Relaxed crystal structures

CaHg2 (I4/mmm), relaxed in r2SCAN:
{"group": "I4/mmm", "cell": {"a": 3.926, "c": 9.718}, "sites": [["Hg", "4e", 0, 0, 0.3298], ["Ca", "2a", 0, 0, 0]]}

SrHg2 (I4/mmm), relaxed in r2SCAN:
{"group": "I4/mmm", "cell": {"a": 4.064, "c": 10.23}, "sites": [["Hg", "4e", 0, 0, 0.3262], ["Sr", "2a", 0, 0, 0]]}
